Relaxed structures from a DFT study of SiH4 adsorbed on amorphous SiO2 with 4.1 OH per nm²

They can include metastable forms and reference structures, such as a clean host or a free molecule. Learned potentials proposed many of the starting structures, and made any amorphous part.

A slab (H16O60Si30), relaxed in r2SCAN+rVV10 with the first 34 atoms held:
106
Lattice="12.0481 0 0 -0.1842 12.0409 0 0 0 28" pbc="T T F"
H 6.495 8.504 5
H 1.397 2.37 5.221
H 5.891 4.253 5.189
H 11.44 11.547 5.236
O 0.269 11.591 5.618
O 0.771 2.226 5.933
O 8.161 3.645 6.092
H 10.633 4.226 6.212
Si 6.606 3.958 6.436
Si 6.571 8.685 6.449
Si 0.771 0.764 6.654
O 7.192 10.182 6.744
H 2.94 4.14 6.884
Si 9.444 3.98 7.027
O 5.941 2.668 7.147
O 7.549 7.546 7.092
O 5.076 8.57 7.086
O 2.237 0.405 7.21
O 6.488 5.182 7.481
O 9.145 0.083 7.704
O 11.695 0.874 7.784
O 9.067 5.368 7.81
O 3.884 10.753 7.875
O 9.703 2.679 7.951
Si 7.654 6.183 7.968
Si 7.948 10.878 8
Si 3.326 0.06 8.346
Si 10.2 1.178 8.301
Si 4.285 9.267 8.312
O 8.806 9.659 8.647
O 2.967 8.441 8.835
O 6.863 11.426 9.101
O 5.329 9.28 9.562
O 2.308 11.819 9.685
Si 3.015 4.294 8.328
O 3.012 5.89 8.453
O 4.472 1.165 8.661
Si 5.367 2.516 8.672
O 4.384 3.748 8.988
O 1.806 3.591 9.152
O 7.321 6.418 9.536
Si 2.852 7.018 9.566
O 6.524 2.629 9.819
O 10.349 1.093 9.902
Si 9.196 9.47 10.214
O 1.408 6.779 10.271
O 11.726 3.275 10.547
O 10.685 9.988 10.494
O 4.136 7.028 10.568
Si 1.294 3.304 10.664
O 8.998 7.958 10.717
Si 7.107 11.489 10.705
O 9.041 3.179 10.784
Si 10.45 2.359 10.915
Si 4.96 8.399 10.909
O 7.962 0.862 11.031
Si 7.607 2.434 11.018
Si 7.653 7.078 10.967
Si 2.012 0.279 11.142
O 8.183 10.363 11.103
O 1.945 1.912 11.216
O 0.337 11.775 11.366
O 6.405 7.993 11.492
O 1.688 4.565 11.643
Si 1.181 6.117 11.738
O 5.867 11.32 11.729
O 3.965 9.253 11.847
Si 11.437 10.56 11.803
O 7.938 6.043 12.168
O 11.716 6.138 12.342
O 0.243 9.299 12.344
O 2.766 11.62 12.269
O 10.732 1.818 12.403
O 7.141 2.746 12.539
H 4.578 5.136 12.495
O 1.97 7.167 12.707
O 10.387 11.2 12.884
Si 3.371 10.274 12.956
H 4.12 2.945 13.432
Si 1.179 8.446 13.36
Si 5.956 11.267 13.382
Si 10.319 0.679 13.465
H 8.012 10.395 13.492
Si 4.274 4.388 13.737
Si 8.236 6.444 13.73
O 8.756 0.888 13.789
Si 11.199 6.599 13.832
O 9.704 7.17 13.757
Si 7.411 1.823 13.881
O 2.283 9.494 13.882
O 7.131 10.241 13.855
O 4.573 10.67 13.939
O 6.24 0.714 13.964
H 7.024 8.319 14.135
H 3.005 4.892 14.322
O 7.108 7.382 14.37
O 0.153 7.753 14.415
O 8.354 5.091 14.626
H 5.36 4.587 14.722
O 11.266 0.944 14.75
O 11.123 5.311 14.831
H 11.873 4.721 14.935
H 9.262 4.912 14.921
H 7.576 3.665 15.084
O 7.394 2.712 15.203
H 11.18 0.383 15.521

A slab (H16O60Si30), relaxed in r2SCAN+rVV10 with the first 34 atoms held:
106
Lattice="12.0481 0 0 -0.1842 12.0409 0 0 0 28" pbc="T T F"
H 6.495 8.504 5
H 1.397 2.37 5.221
H 5.891 4.253 5.189
H 11.44 11.547 5.236
O 0.269 11.591 5.618
O 0.771 2.226 5.933
O 8.161 3.645 6.092
H 10.633 4.226 6.212
Si 6.606 3.958 6.436
Si 6.571 8.685 6.449
Si 0.771 0.764 6.654
O 7.192 10.182 6.744
H 2.94 4.14 6.884
Si 9.444 3.98 7.027
O 5.941 2.668 7.147
O 7.549 7.546 7.092
O 5.076 8.57 7.086
O 2.237 0.405 7.21
O 6.488 5.182 7.481
O 9.145 0.083 7.704
O 11.695 0.874 7.784
O 9.067 5.368 7.81
O 3.884 10.753 7.875
O 9.703 2.679 7.951
Si 7.654 6.183 7.968
Si 7.948 10.878 8
Si 3.326 0.06 8.346
Si 10.2 1.178 8.301
Si 4.285 9.267 8.312
O 8.806 9.659 8.647
O 2.967 8.441 8.835
O 6.863 11.426 9.101
O 5.329 9.28 9.562
O 2.308 11.819 9.685
Si 3.015 4.294 8.328
O 3.012 5.89 8.453
O 4.472 1.165 8.661
Si 5.367 2.516 8.672
O 4.384 3.748 8.988
O 1.806 3.591 9.152
O 7.321 6.418 9.536
Si 2.852 7.018 9.566
O 6.524 2.628 9.82
O 10.349 1.093 9.902
Si 9.196 9.47 10.214
O 1.408 6.779 10.271
O 11.726 3.275 10.547
O 10.685 9.987 10.493
O 4.136 7.028 10.568
Si 1.294 3.304 10.664
O 8.998 7.958 10.717
Si 7.107 11.489 10.705
O 9.041 3.178 10.784
Si 10.45 2.359 10.916
Si 4.96 8.4 10.909
O 7.962 0.862 11.032
Si 7.607 2.434 11.018
Si 7.653 7.078 10.967
Si 2.012 0.279 11.142
O 8.183 10.363 11.103
O 1.945 1.912 11.216
O 0.337 11.775 11.366
O 6.405 7.994 11.492
O 1.688 4.565 11.643
Si 1.181 6.117 11.738
O 5.866 11.319 11.729
O 3.965 9.253 11.847
Si 11.437 10.56 11.802
O 7.938 6.042 12.168
O 11.716 6.138 12.342
O 0.242 9.299 12.344
O 2.765 11.62 12.269
O 10.731 1.818 12.403
O 7.142 2.747 12.539
H 4.573 5.132 12.472
O 1.97 7.167 12.708
O 10.386 11.199 12.881
Si 3.371 10.274 12.956
H 4.135 2.949 13.435
Si 1.179 8.446 13.361
Si 5.956 11.267 13.382
Si 10.319 0.678 13.464
H 8.011 10.392 13.487
Si 4.287 4.395 13.725
Si 8.236 6.444 13.73
O 8.757 0.889 13.79
Si 11.199 6.6 13.832
O 9.703 7.17 13.756
Si 7.41 1.823 13.882
O 2.282 9.494 13.882
O 7.131 10.241 13.854
O 4.573 10.67 13.939
O 6.241 0.714 13.963
H 7.024 8.319 14.135
H 3.023 4.899 14.322
O 7.109 7.382 14.37
O 0.152 7.754 14.415
O 8.355 5.09 14.625
O 11.269 0.939 14.749
H 5.383 4.609 14.694
O 11.122 5.311 14.831
H 11.871 4.72 14.932
H 9.263 4.912 14.921
H 7.575 3.665 15.084
O 7.392 2.713 15.203
H 11.188 0.37 15.515

A slab (H16O60Si30), relaxed in r2SCAN+rVV10 with the first 34 atoms held:
106
Lattice="12.0481 0 0 -0.1842 12.0409 0 0 0 28" pbc="T T F"
H 6.495 8.504 5
H 1.397 2.37 5.221
H 5.891 4.253 5.189
H 11.44 11.547 5.236
O 0.269 11.591 5.618
O 0.771 2.226 5.933
O 8.161 3.645 6.092
H 10.633 4.226 6.212
Si 6.606 3.958 6.436
Si 6.571 8.685 6.449
Si 0.771 0.764 6.654
O 7.192 10.182 6.744
H 2.94 4.14 6.884
Si 9.444 3.98 7.027
O 5.941 2.668 7.147
O 7.549 7.546 7.092
O 5.076 8.57 7.086
O 2.237 0.405 7.21
O 6.488 5.182 7.481
O 9.145 0.083 7.704
O 11.695 0.874 7.784
O 9.067 5.368 7.81
O 3.884 10.753 7.875
O 9.703 2.679 7.951
Si 7.654 6.183 7.968
Si 7.948 10.878 8
Si 3.326 0.06 8.346
Si 10.2 1.178 8.301
Si 4.285 9.267 8.312
O 8.806 9.659 8.647
O 2.967 8.441 8.835
O 6.863 11.426 9.101
O 5.329 9.28 9.562
O 2.308 11.819 9.685
Si 3.015 4.294 8.328
O 3.011 5.89 8.452
O 4.471 1.165 8.66
Si 5.367 2.516 8.671
O 4.384 3.748 8.988
O 1.806 3.591 9.152
O 7.321 6.418 9.536
Si 2.852 7.018 9.566
O 6.524 2.628 9.819
O 10.348 1.093 9.902
Si 9.196 9.47 10.214
O 1.408 6.779 10.27
O 11.725 3.275 10.546
O 10.685 9.988 10.494
O 4.136 7.028 10.568
Si 1.293 3.304 10.663
O 8.997 7.958 10.717
Si 7.106 11.489 10.705
O 9.04 3.179 10.783
Si 10.449 2.36 10.915
Si 4.96 8.399 10.909
O 7.961 0.862 11.033
Si 7.606 2.434 11.018
Si 7.653 7.078 10.967
Si 2.012 0.279 11.142
O 8.183 10.363 11.103
O 1.944 1.912 11.216
O 0.337 11.775 11.367
O 6.404 7.993 11.492
O 1.686 4.565 11.642
Si 1.179 6.117 11.737
O 5.866 11.318 11.729
O 3.964 9.253 11.847
Si 11.435 10.561 11.803
O 7.938 6.043 12.169
O 11.715 6.139 12.341
O 0.239 9.3 12.347
O 2.765 11.62 12.269
O 10.73 1.82 12.403
O 7.14 2.748 12.538
H 4.575 5.113 12.463
O 1.969 7.167 12.706
O 10.384 11.202 12.883
Si 3.37 10.273 12.956
H 4.131 2.941 13.448
Si 1.178 8.446 13.361
Si 5.955 11.266 13.381
Si 10.319 0.681 13.465
H 8.012 10.396 13.492
Si 4.282 4.391 13.722
Si 8.235 6.444 13.73
O 8.756 0.894 13.792
Si 11.198 6.598 13.832
O 9.703 7.17 13.758
Si 7.408 1.825 13.882
O 2.282 9.494 13.882
O 7.132 10.242 13.855
O 4.573 10.668 13.938
O 6.24 0.714 13.961
H 7.024 8.321 14.136
H 3.016 4.903 14.306
O 7.108 7.384 14.37
O 0.152 7.752 14.415
O 8.352 5.091 14.627
O 11.27 0.944 14.748
H 5.373 4.616 14.694
O 11.121 5.309 14.829
H 11.87 4.716 14.929
H 9.259 4.911 14.922
H 7.568 3.667 15.084
O 7.383 2.715 15.203
H 11.195 0.372 15.513
